Relaxed structures: Fd-3m Mg2GeO4(110) on P63/m Ba4Ta2O9(10-10)

2 cells of Mg2GeO4(110) on 1 of Ba4Ta2O9(10-10), with [1-10] along [1-210]; the film is strained by +4.4% and −0.1% in the plane and −0.7% along its normal. The learned potential PET-MAD placed the film on the substrate, for up to three pairs of terminations. DFT then relaxed up to 6 Å on each side of the interface, with the rest of the substrate held and the rest of the film rigid, and the same atoms of each slab alone.

The interface (32 Ba, 28 Ge, 56 Mg, 184 O and 16 Ta atoms), relaxed in r2SCAN+rVV10:
316
Lattice="6.0694 0 0 0 16.4172 0 0 0 60.48" pbc="T T F"
O 5.56 9.933 7.886
Ba 3.077 10.426 7.89
Ba 3.089 14.191 7.889
O 5.569 14.692 7.892
O 1.23 12.307 8.514
O 4.557 12.311 8.956
Ta 0.007 10.805 9.434
Ta 0.015 13.809 9.436
O 1.645 9.925 9.892
O 1.654 14.685 9.896
O 4.831 10.023 10.646
O 4.841 14.597 10.649
O 0.296 12.307 11.007
Ba 3.052 8.214 11.295
Ba 3.039 12.316 11.275
Ba 3.061 16.407 11.287
Ba 3.114 4.103 11.637
O 5.847 4.1 11.624
O 1.495 1.842 11.996
O 1.492 6.356 11.994
O 4.533 1.688 12.494
O 4.531 6.513 12.494
Ta 0.064 2.595 12.958
Ta 0.062 5.605 12.96
Ba 6.059 10.38 12.97
Ba 6.061 14.256 12.972
O 2.642 9.966 13.101
O 2.644 14.663 13.101
O 1.482 4.101 13.646
O 4.198 12.313 13.744
O 4.834 4.1 13.995
O 1.576 12.313 14.248
O 0.415 1.774 14.645
O 0.415 6.435 14.645
Ba 3.035 2.171 14.755
Ba 3.035 6.038 14.755
Ta 3.035 10.827 14.755
Ta 3.035 13.799 14.755
O 4.665 9.983 15.216
O 4.665 14.643 15.216
O 1.82 9.983 15.936
O 1.82 14.643 15.936
O 3.325 12.313 16.273
Ba 0 0 16.507
Ba 0 4.104 16.507
Ba 0 8.209 16.507
Ba 0 12.313 16.507
O 2.745 4.104 16.742
O 4.249 1.774 17.078
O 4.249 6.435 17.078
O 1.405 1.774 17.798
O 1.405 6.435 17.798
Ta 3.035 2.618 18.259
Ta 3.035 5.59 18.259
Ba 3.035 10.379 18.259
Ba 3.035 14.246 18.259
O 5.654 9.983 18.369
O 5.654 14.643 18.369
O 4.494 4.104 18.767
O 1.169 12.313 19.002
O 1.866 4.104 19.269
O 4.61 12.313 19.504
O 3.45 1.774 19.902
O 3.45 6.435 19.902
Ba 0 2.171 20.011
Ba 0 6.038 20.011
Ta 0 10.827 20.011
Ta 0 13.799 20.011
O 1.63 9.983 20.473
O 1.63 14.643 20.473
O 4.855 9.983 21.192
O 4.855 14.643 21.192
O 0.29 12.313 21.529
Ba 3.035 0 21.764
Ba 3.035 4.104 21.764
Ba 3.035 8.209 21.764
Ba 3.035 12.313 21.764
O 5.779 4.104 21.998
O 1.214 1.774 22.335
O 1.214 6.435 22.335
O 4.439 1.774 23.054
O 4.439 6.435 23.054
Ta 0 2.618 23.516
Ta 0 5.59 23.516
Ba 0 10.379 23.516
Ba 0 14.246 23.516
O 2.619 9.983 23.625
O 2.619 14.643 23.625
O 1.45 4.105 24.048
O 4.262 12.328 24.283
O 4.9 4.104 24.526
O 1.553 12.306 24.627
Ba 2.994 6.094 25.146
O 0.381 6.486 25.147
O 0.412 1.759 25.173
Ba 3.069 2.188 25.322
Ta 2.962 10.805 25.318
Ta 2.978 13.82 25.31
O 4.574 9.914 25.783
O 4.561 14.753 25.791
O 1.546 10.043 26.295
O 1.537 14.557 26.278
O 3.263 12.313 26.648
Ba 5.983 12.315 26.639
Ba 0.022 0.012 26.99
Ba 0.01 4.181 27.015
Ba 6.014 8.199 27.029
O 2.76 4.055 27.273
O 4.208 6.336 27.331
O 4.496 1.952 27.821
O 1.355 6.375 28.277
O 1.602 1.675 28.381
Ta 3.08 5.675 28.674
Ta 3.097 2.73 28.855
O 4.496 4.319 29.341
O 1.892 4.149 29.787
O 3.603 7.003 29.927
Ba 0.088 2.024 30.404
O 3.587 1.881 30.525
Ba 0.077 6.049 30.628
Mg 3.185 8.012 31.45
Mg 3.175 0.512 31.748
O 1.301 0.036 31.911
O 1.398 7.907 32.042
O 4.438 15.633 32.201
O 4.669 7.47 32.431
Ge 1.145 0.549 33.544
Ge 1.239 8.755 33.54
O 2.751 9.76 33.504
O 2.708 1.546 33.557
O 5.824 1.663 33.565
O 5.844 5.306 33.581
O 2.958 5.388 33.601
O 5.914 9.824 33.598
O 2.916 13.565 33.598
O 5.785 13.567 33.62
Ge 4.356 14.617 33.558
Ge 4.417 6.394 33.722
Mg 2.826 3.47 33.871
Mg 2.816 11.669 33.94
Mg 5.838 11.698 33.995
Mg 5.837 3.481 34.141
Mg 4.325 9.493 34.839
Mg 1.316 13.843 34.819
Mg 4.267 1.295 34.89
Mg 1.367 5.638 34.857
O 1.267 7.631 34.974
O 4.31 15.725 35.042
O 1.233 15.855 34.95
O 4.325 7.501 35.137
O 4.26 3.424 35.19
O 1.363 3.498 35.168
O 4.31 11.608 35.171
O 1.31 11.713 35.156
O 2.801 1.391 36.491
O 5.86 1.428 36.471
O 2.787 5.529 36.501
O 5.814 5.492 36.474
Mg 2.791 7.588 36.501
Mg 5.844 7.576 36.501
O 2.788 9.62 36.478
O 5.854 9.623 36.495
Ge 1.286 10.588 36.548
Ge 4.31 12.757 36.547
O 2.799 13.721 36.49
O 5.82 13.712 36.497
Mg 2.806 15.758 36.476
Mg 5.816 15.761 36.469
Ge 1.309 2.366 36.561
Ge 4.287 4.563 36.574
Mg 4.315 1.407 37.947
Mg 1.278 5.512 37.946
O 4.315 7.54 37.922
O 1.28 7.588 37.921
Mg 4.315 9.616 37.947
Mg 1.278 13.721 37.946
O 4.315 15.749 37.922
O 1.28 15.797 37.921
O 1.281 3.436 37.973
O 4.314 3.483 37.972
O 1.281 11.644 37.973
O 4.314 11.692 37.972
Ge 1.28 0.398 39.39
O 2.797 1.373 39.39
O 5.832 1.372 39.392
Mg 2.797 3.461 39.39
Mg 5.832 3.459 39.39
O 2.797 5.548 39.389
O 5.832 5.546 39.391
Ge 4.315 6.521 39.391
Ge 1.28 8.607 39.39
O 2.797 9.582 39.39
O 5.832 9.581 39.392
Mg 2.797 11.669 39.39
Mg 5.832 11.668 39.39
O 2.797 13.757 39.389
O 5.832 13.754 39.391
Ge 4.315 14.73 39.391
Mg 4.313 1.408 40.833
O 1.28 3.436 40.809
O 4.314 3.484 40.808
Mg 1.28 5.512 40.835
Mg 4.313 9.616 40.833
O 1.28 11.645 40.809
O 4.314 11.693 40.808
Mg 1.28 13.72 40.835
O 4.316 7.54 40.86
O 1.279 7.588 40.859
O 4.316 15.748 40.86
O 1.279 15.796 40.859
O 2.797 1.442 42.278
O 5.832 1.444 42.276
Ge 1.281 2.417 42.278
Ge 4.314 4.503 42.277
O 2.797 5.477 42.279
O 5.832 5.477 42.277
Mg 2.797 7.563 42.277
Mg 5.832 7.565 42.278
O 2.797 9.65 42.278
O 5.832 9.652 42.276
Ge 1.281 10.625 42.278
Ge 4.314 12.711 42.277
O 2.797 13.685 42.279
O 5.832 13.686 42.277
Mg 2.797 15.772 42.277
Mg 5.832 15.774 42.278
Mg 4.315 1.407 43.722
O 1.281 3.436 43.747
O 4.314 3.483 43.746
Mg 1.278 5.512 43.72
O 4.315 7.54 43.696
O 1.28 7.588 43.695
Mg 4.315 9.616 43.722
O 1.281 11.644 43.747
O 4.314 11.692 43.746
Mg 1.278 13.721 43.72
O 4.315 15.749 43.696
O 1.28 15.797 43.695
Ge 1.28 0.398 45.164
O 2.797 1.373 45.164
O 5.832 1.372 45.166
Mg 2.797 3.461 45.165
Mg 5.832 3.459 45.164
O 2.797 5.548 45.163
O 5.832 5.546 45.165
Ge 4.315 6.521 45.165
Ge 1.28 8.607 45.164
O 2.797 9.582 45.164
O 5.832 9.581 45.166
Mg 2.797 11.669 45.165
Mg 5.832 11.668 45.164
O 2.797 13.757 45.163
O 5.832 13.754 45.165
Ge 4.315 14.73 45.165
Mg 4.313 1.408 46.608
O 1.28 3.436 46.583
O 4.314 3.484 46.582
Mg 1.28 5.512 46.609
O 4.316 7.54 46.634
O 1.279 7.588 46.633
Mg 4.313 9.616 46.608
O 1.28 11.645 46.583
O 4.314 11.693 46.582
Mg 1.28 13.72 46.609
O 4.316 15.748 46.634
O 1.279 15.796 46.633
Ge 1.271 2.368 47.996
Ge 4.316 4.562 47.993
O 2.806 5.507 48.045
Ge 1.271 10.576 47.996
Ge 4.316 12.771 47.993
O 2.806 13.716 48.045
O 2.778 1.41 48.053
O 5.837 1.4 48.071
O 5.832 5.517 48.06
Mg 2.803 7.555 48.081
Mg 5.827 7.564 48.08
O 2.778 9.618 48.053
O 5.837 9.609 48.071
O 5.832 13.726 48.06
Mg 2.803 15.764 48.081
Mg 5.827 15.772 48.08
O 4.316 3.403 49.358
O 1.237 3.481 49.393
O 4.316 11.612 49.358
O 1.237 11.689 49.393
O 4.312 7.517 49.508
O 4.312 15.725 49.508
Mg 4.325 1.314 49.627
O 1.31 7.658 49.588
Mg 4.325 9.523 49.627
O 1.31 15.866 49.588
Mg 1.205 5.65 49.737
Mg 1.205 13.858 49.737
Mg 2.786 3.479 50.528
Mg 2.786 11.688 50.528
Mg 5.796 3.478 50.591
Mg 5.796 11.687 50.591
O 2.799 5.334 50.898
O 5.666 5.356 50.942
O 2.799 13.543 50.898
O 5.666 13.565 50.942
Ge 1.417 0.535 51.032
O 2.804 1.611 50.956
Ge 4.214 6.382 50.962
Ge 1.417 8.744 51.032
O 2.804 9.819 50.956
Ge 4.214 14.591 50.962
O 5.869 1.581 51.062
O 5.869 9.79 51.062
O 4.043 7.367 52.337
O 4.043 15.576 52.337
Mg 5.371 0.378 52.601
O 1.104 8.066 52.564
Mg 5.371 8.586 52.601
O 1.104 16.275 52.564

The strained slab of Fd-3m Mg2GeO4(110) alone (28 Ge, 56 Mg and 112 O atoms), relaxed in r2SCAN+rVV10:
196
Lattice="6.0694 0 0 0 16.4172 0 0 0 34.56" pbc="T T F"
Mg 3.255 0.377 6.953
O 1.12 8.048 6.985
Mg 5.382 8.583 6.951
O 1.447 16.262 6.982
O 4.055 7.353 7.21
O 4.579 15.56 7.21
Ge 1.123 0.517 8.515
O 2.745 1.564 8.507
Ge 1.442 8.725 8.516
O 5.889 9.772 8.506
O 5.812 1.607 8.58
O 2.818 5.31 8.647
O 5.69 5.363 8.613
Ge 4.227 6.374 8.592
O 2.822 9.815 8.581
O 5.816 13.518 8.647
O 2.944 13.571 8.612
Ge 4.407 14.582 8.593
Mg 2.777 3.448 9.008
Mg 5.79 3.49 8.975
Mg 2.845 11.698 8.975
Mg 5.857 11.655 9.009
Mg 1.232 5.64 9.822
Mg 1.333 13.849 9.822
Mg 4.305 1.307 9.934
Mg 4.329 9.515 9.933
O 4.318 7.509 10.044
O 1.33 7.647 9.964
O 4.316 15.718 10.044
O 1.234 15.855 9.962
O 4.296 3.397 10.194
O 1.246 3.471 10.161
O 4.338 11.605 10.194
O 1.319 11.679 10.161
O 2.775 1.4 11.473
O 5.832 1.394 11.499
O 2.801 5.501 11.503
O 5.828 5.504 11.489
Mg 2.811 7.545 11.481
Mg 5.835 7.555 11.472
O 2.803 9.602 11.499
O 5.86 9.609 11.473
O 2.806 13.713 11.489
O 5.832 13.71 11.503
Mg 2.799 15.764 11.472
Mg 5.823 15.755 11.48
Ge 1.264 2.358 11.559
Ge 4.31 4.553 11.563
Ge 1.302 10.566 11.559
Ge 4.323 12.762 11.562
Mg 4.318 1.398 12.947
Mg 1.281 5.502 12.945
O 4.318 7.531 12.921
O 1.282 7.579 12.92
Mg 4.318 9.607 12.947
Mg 1.281 13.711 12.945
O 4.318 15.739 12.921
O 1.282 15.787 12.92
O 1.284 3.426 12.972
O 4.316 3.474 12.971
O 1.284 11.635 12.972
O 4.316 11.682 12.971
Ge 1.282 0.389 14.389
O 2.8 1.363 14.389
O 5.835 1.363 14.391
Mg 5.835 3.45 14.389
Mg 2.8 3.451 14.389
O 2.8 5.539 14.388
O 5.835 5.536 14.39
Ge 4.318 6.511 14.39
Ge 1.282 8.597 14.389
O 2.8 9.572 14.389
O 5.835 9.571 14.391
Mg 2.8 11.66 14.389
Mg 5.835 11.658 14.389
O 2.8 13.747 14.388
O 5.835 13.745 14.39
Ge 4.318 14.72 14.39
Mg 4.316 1.398 15.832
O 1.283 3.427 15.808
O 4.317 3.474 15.807
Mg 1.283 5.502 15.834
Mg 4.316 9.607 15.832
O 1.283 11.635 15.808
O 4.317 11.683 15.807
Mg 1.283 13.711 15.834
O 4.318 7.53 15.859
O 1.282 7.578 15.858
O 4.318 15.739 15.859
O 1.282 15.787 15.858
O 2.8 1.432 17.277
O 5.834 1.434 17.275
Ge 1.283 2.407 17.277
Ge 4.317 4.493 17.276
O 2.8 5.467 17.278
O 5.835 5.468 17.276
Mg 2.8 7.554 17.276
Mg 5.835 7.556 17.277
O 2.8 9.641 17.277
O 5.834 9.643 17.275
Ge 1.283 10.616 17.277
Ge 4.317 12.702 17.276
O 2.8 13.676 17.278
O 5.835 13.676 17.276
Mg 2.8 15.762 17.276
Mg 5.835 15.764 17.277
Mg 4.318 1.398 18.721
O 1.284 3.426 18.746
O 4.316 3.474 18.745
Mg 1.281 5.502 18.719
O 4.318 7.531 18.695
O 1.282 7.579 18.694
Mg 4.318 9.607 18.721
O 1.284 11.635 18.746
O 4.316 11.682 18.745
Mg 1.281 13.711 18.719
O 4.318 15.739 18.695
O 1.282 15.787 18.694
Ge 1.282 0.389 20.163
O 2.8 1.363 20.163
O 5.835 1.363 20.165
Mg 5.835 3.45 20.163
Mg 2.8 3.451 20.164
O 2.8 5.539 20.162
O 5.835 5.536 20.164
Ge 4.318 6.511 20.164
Ge 1.282 8.597 20.163
O 2.8 9.572 20.163
O 5.835 9.571 20.165
Mg 2.8 11.66 20.164
Mg 5.835 11.658 20.163
O 2.8 13.747 20.162
O 5.835 13.745 20.164
Ge 4.318 14.72 20.164
Mg 4.316 1.398 21.607
O 1.283 3.427 21.582
O 4.317 3.474 21.581
Mg 1.283 5.502 21.608
O 4.318 7.53 21.633
O 1.282 7.578 21.632
Mg 4.316 9.607 21.607
O 1.283 11.635 21.582
O 4.317 11.683 21.581
Mg 1.283 13.711 21.608
O 4.318 15.739 21.633
O 1.282 15.787 21.632
Ge 1.274 2.358 22.995
Ge 4.319 4.553 22.992
O 2.809 5.498 23.044
Ge 1.274 10.567 22.995
Ge 4.319 12.761 22.992
O 2.809 13.706 23.044
O 2.781 1.4 23.052
O 5.839 1.391 23.07
O 5.834 5.508 23.059
Mg 2.805 7.545 23.08
Mg 5.83 7.554 23.079
O 2.781 9.609 23.052
O 5.839 9.6 23.07
O 5.834 13.716 23.059
Mg 2.805 15.754 23.08
Mg 5.83 15.763 23.079
O 4.319 3.394 24.357
O 1.239 3.471 24.392
O 4.319 11.602 24.357
O 1.239 11.68 24.392
O 4.315 7.507 24.507
O 4.315 15.716 24.507
Mg 4.327 1.305 24.627
O 1.313 7.648 24.587
Mg 4.327 9.513 24.627
O 1.313 15.857 24.587
Mg 1.208 5.64 24.736
Mg 1.208 13.849 24.736
Mg 2.789 3.47 25.527
Mg 2.789 11.679 25.527
Mg 5.799 3.469 25.59
Mg 5.799 11.677 25.59
O 2.801 5.325 25.897
O 5.669 5.347 25.941
O 2.801 13.533 25.897
O 5.669 13.555 25.941
Ge 1.42 0.526 26.031
O 2.807 1.601 25.955
Ge 4.217 6.373 25.961
Ge 1.42 8.734 26.031
O 2.807 9.81 25.955
Ge 4.217 14.581 25.961
O 5.872 1.572 26.061
O 5.872 9.781 26.061
O 4.046 7.358 27.336
O 4.046 15.566 27.336
Mg 5.374 0.368 27.6
O 1.107 8.057 27.563
Mg 5.374 8.577 27.6
O 1.107 16.265 27.563

The interface (32 Ba, 28 Ge, 56 Mg, 184 O and 16 Ta atoms), relaxed in r2SCAN+rVV10:
316
Lattice="6.0694 0 0 0 16.4172 0 0 0 57.6" pbc="T T F"
O 5.56 9.933 7.091
Ba 3.077 10.426 7.096
Ba 3.089 14.191 7.095
O 5.569 14.692 7.098
O 1.23 12.307 7.72
O 4.557 12.311 8.161
Ta 0.007 10.805 8.64
Ta 0.015 13.809 8.642
O 1.645 9.925 9.098
O 1.654 14.685 9.102
O 4.831 10.023 9.852
O 4.841 14.597 9.855
O 0.296 12.307 10.213
Ba 3.052 8.214 10.501
Ba 3.039 12.316 10.481
Ba 3.061 16.407 10.493
Ba 3.114 4.103 10.843
O 5.847 4.1 10.83
O 1.495 1.842 11.201
O 1.492 6.356 11.2
O 4.533 1.688 11.699
O 4.531 6.513 11.7
Ta 0.064 2.595 12.164
Ta 0.062 5.605 12.166
Ba 6.059 10.38 12.176
Ba 6.061 14.256 12.178
O 2.642 9.966 12.306
O 2.644 14.663 12.307
O 1.482 4.101 12.852
O 4.198 12.313 12.95
O 4.834 4.1 13.201
O 1.576 12.313 13.453
O 0.415 1.774 13.851
O 0.415 6.435 13.851
Ba 3.035 2.171 13.961
Ba 3.035 6.038 13.961
Ta 3.035 10.827 13.961
Ta 3.035 13.799 13.961
O 4.665 9.983 14.422
O 4.665 14.643 14.422
O 1.82 9.983 15.142
O 1.82 14.643 15.142
O 3.325 12.313 15.478
Ba 0 0 15.713
Ba 0 4.104 15.713
Ba 0 8.209 15.713
Ba 0 12.313 15.713
O 2.745 4.104 15.948
O 4.249 1.774 16.284
O 4.249 6.435 16.284
O 1.405 1.774 17.004
O 1.405 6.435 17.004
Ta 3.035 2.618 17.465
Ta 3.035 5.59 17.465
Ba 3.035 10.379 17.465
Ba 3.035 14.246 17.465
O 5.654 9.983 17.575
O 5.654 14.643 17.575
O 4.494 4.104 17.973
O 1.169 12.313 18.207
O 1.866 4.104 18.475
O 4.61 12.313 18.71
O 3.45 1.774 19.107
O 3.45 6.435 19.107
Ba 0 2.171 19.217
Ba 0 6.038 19.217
Ta 0 10.827 19.217
Ta 0 13.799 19.217
O 1.63 9.983 19.679
O 1.63 14.643 19.679
O 4.855 9.983 20.398
O 4.855 14.643 20.398
O 0.29 12.313 20.735
Ba 3.035 0 20.969
Ba 3.035 4.104 20.969
Ba 3.035 8.209 20.969
Ba 3.035 12.313 20.969
O 5.779 4.104 21.204
O 1.214 1.774 21.54
O 1.214 6.435 21.54
O 4.439 1.774 22.26
O 4.439 6.435 22.26
Ta 0 2.618 22.721
Ta 0 5.59 22.721
Ba 0 10.379 22.721
Ba 0 14.246 22.721
O 2.619 9.983 22.831
O 2.619 14.643 22.831
O 1.47 4.094 23.219
O 4.255 12.331 23.475
O 4.909 4.095 23.762
O 1.558 12.315 23.834
O 0.446 1.76 24.359
O 0.448 6.402 24.378
Ba 3.068 2.177 24.549
Ta 2.973 10.827 24.506
Ta 2.987 13.821 24.513
Ba 3.034 5.903 24.667
O 4.591 9.945 24.963
O 4.58 14.736 24.983
O 1.562 10.097 25.514
O 1.559 14.541 25.508
Ba 0.034 8.181 25.936
O 3.293 12.325 25.854
Ba 5.991 12.319 25.854
Ba 0.08 0.049 26.001
O 2.74 3.917 26.498
Ba 5.983 4.217 26.569
O 4.066 1.554 27.204
O 4.26 6.47 27.171
O 1.484 6.548 27.446
O 1.262 1.632 27.696
Ta 2.778 2.659 28.127
Ta 2.929 5.646 28.326
O 4.287 4.128 28.623
O 1.584 4.177 28.772
Ba 5.64 7.759 29.147
Ba 5.154 0.309 29.167
O 3.171 6.43 30.015
O 3.147 2.142 30.06
Mg 6.035 4.018 30.076
O 0.053 10.269 30.314
O 0.102 2.046 30.449
Mg 0.057 12.164 30.397
O 0.009 14.107 30.368
O 0.057 5.957 30.452
Ge 3.137 3.123 31.584
Mg 1.634 6.215 31.557
O 1.687 4.116 31.685
O 4.614 4.09 31.683
Mg 4.638 6.158 31.699
O 1.556 8.328 31.731
O 4.732 8.313 31.739
O 1.664 12.394 31.66
O 4.572 12.376 31.707
Mg 1.427 14.525 31.739
O 1.577 0.021 31.775
O 4.804 0.026 31.782
Ge 0.114 9.307 31.81
Ge 0.191 1.116 31.89
Mg 4.801 14.486 31.852
Ge 3.108 11.659 32.229
Mg 3.163 0.13 32.998
Mg 3.131 8.225 33.001
O 3.151 2.1 33.104
Mg 0.148 4.191 33.072
O 3.134 6.209 33.112
O 3.135 14.342 33.066
O 0.109 6.216 33.183
O 0.114 10.425 33.241
O 0.136 2.141 33.313
O 3.135 10.305 33.251
Mg 0.112 12.405 33.251
O 0.122 14.393 33.268
O 1.645 0.028 34.617
O 4.659 0.024 34.609
Mg 1.67 2.165 34.613
Mg 4.641 2.167 34.595
O 1.654 4.206 34.624
O 4.647 4.209 34.613
Ge 3.148 5.197 34.586
Ge 0.112 7.239 34.601
O 1.615 8.253 34.619
O 4.679 8.256 34.615
O 1.696 12.389 34.568
O 4.612 12.397 34.584
Ge 3.151 13.446 34.636
Mg 1.599 10.25 34.676
Mg 4.694 10.256 34.67
Ge 0.12 15.53 34.661
O 0.116 2.099 36.041
O 3.15 2.147 36.04
O 0.116 10.308 36.041
O 3.15 10.356 36.04
Mg 3.149 0.071 36.066
Mg 0.116 4.175 36.067
O 3.151 6.203 36.093
O 0.115 6.251 36.092
Mg 3.149 8.28 36.066
Mg 0.116 12.384 36.067
O 3.151 14.412 36.093
O 0.115 14.46 36.092
O 1.633 0.105 37.51
O 4.667 0.107 37.509
Ge 0.116 1.08 37.51
Ge 3.15 3.166 37.51
O 1.633 4.14 37.511
O 4.668 4.141 37.51
Mg 1.633 6.227 37.51
Mg 4.668 6.228 37.51
O 1.633 8.313 37.51
O 4.667 8.316 37.509
Ge 0.116 9.289 37.51
Ge 3.15 11.375 37.51
O 1.633 12.348 37.511
O 4.668 12.349 37.51
Mg 1.633 14.435 37.51
Mg 4.668 14.437 37.51
O 3.151 6.204 38.928
O 0.115 6.251 38.928
O 3.151 14.412 38.928
O 0.115 14.46 38.928
Mg 3.151 0.071 38.954
O 0.116 2.099 38.98
O 3.149 2.147 38.979
Mg 0.114 4.175 38.953
Mg 3.151 8.279 38.954
O 0.116 10.307 38.98
O 3.149 10.355 38.979
Mg 0.114 12.384 38.953
O 1.633 0.036 40.397
O 4.668 0.036 40.399
Mg 1.633 2.124 40.397
Mg 4.668 2.122 40.397
O 1.633 4.211 40.396
O 4.668 4.209 40.398
Ge 3.151 5.184 40.398
Ge 0.116 7.27 40.397
O 1.633 8.245 40.397
O 4.668 8.244 40.399
Mg 1.633 10.333 40.397
Mg 4.668 10.331 40.397
O 1.633 12.42 40.396
O 4.668 12.418 40.398
Ge 3.151 13.393 40.398
Ge 0.116 15.479 40.397
Mg 3.149 0.071 41.84
O 0.116 2.099 41.816
O 3.15 2.147 41.815
Mg 0.116 4.175 41.841
Mg 3.149 8.28 41.84
O 0.116 10.308 41.816
O 3.15 10.356 41.815
Mg 0.116 12.384 41.841
O 3.151 6.203 41.867
O 0.115 6.251 41.866
O 3.151 14.412 41.867
O 0.115 14.46 41.866
O 1.633 0.105 43.285
O 4.667 0.107 43.283
Ge 0.116 1.08 43.285
Ge 3.15 3.166 43.284
O 1.633 4.14 43.286
O 4.668 4.141 43.284
Mg 1.633 6.227 43.284
Mg 4.668 6.228 43.285
O 1.633 8.313 43.285
O 4.667 8.316 43.283
Ge 0.116 9.289 43.285
Ge 3.15 11.375 43.284
O 1.633 12.348 43.286
O 4.668 12.349 43.284
Mg 1.633 14.435 43.284
Mg 4.668 14.437 43.285
Mg 3.151 0.071 44.729
Mg 0.114 4.175 44.727
O 3.151 6.204 44.703
O 0.115 6.251 44.702
Mg 3.151 8.279 44.729
Mg 0.114 12.384 44.727
O 3.151 14.412 44.703
O 0.115 14.46 44.702
O 0.116 2.099 44.754
O 3.149 2.147 44.753
O 0.116 10.307 44.754
O 3.149 10.355 44.753
O 1.636 0.03 46.156
O 4.665 0.031 46.157
Mg 1.597 2.072 46.159
Mg 4.703 2.072 46.158
O 1.683 4.189 46.221
O 4.614 4.188 46.221
Ge 3.149 5.237 46.186
Ge 0.115 7.29 46.162
O 1.636 8.239 46.156
O 4.665 8.24 46.157
Mg 1.597 10.281 46.159
Mg 4.703 10.28 46.158
O 1.683 12.398 46.221
O 4.614 12.397 46.221
Ge 3.149 13.446 46.186
Ge 0.115 15.498 46.162
O 3.15 2.093 47.544
O 3.15 10.301 47.544
O 0.115 2.168 47.589
Mg 0.113 4.189 47.614
O 0.114 6.199 47.553
O 0.115 10.376 47.589
Mg 0.113 12.398 47.614
O 0.114 14.408 47.553
O 3.15 6.163 47.738
O 3.15 14.372 47.738
Mg 3.15 0.067 47.798
Mg 3.15 8.275 47.798
Ge 3.154 3.405 48.642
Ge 3.154 11.614 48.642
O 1.568 0.079 49.005
O 4.73 0.081 49.006
O 1.568 8.288 49.005
O 4.73 8.289 49.006
Ge 0.115 1.078 49.112
O 1.703 4.16 49.126
O 4.605 4.163 49.124
Mg 1.468 6.337 49.083
Mg 4.836 6.338 49.088
Ge 0.115 9.287 49.112
O 1.703 12.368 49.126
O 4.605 12.372 49.124
Mg 1.468 14.545 49.083
Mg 4.836 14.547 49.088
O 0.119 5.831 50.364
O 0.119 14.04 50.364
O 0.115 2.088 50.493
Mg 0.12 3.953 50.476
O 0.115 10.296 50.493
Mg 0.12 12.162 50.476
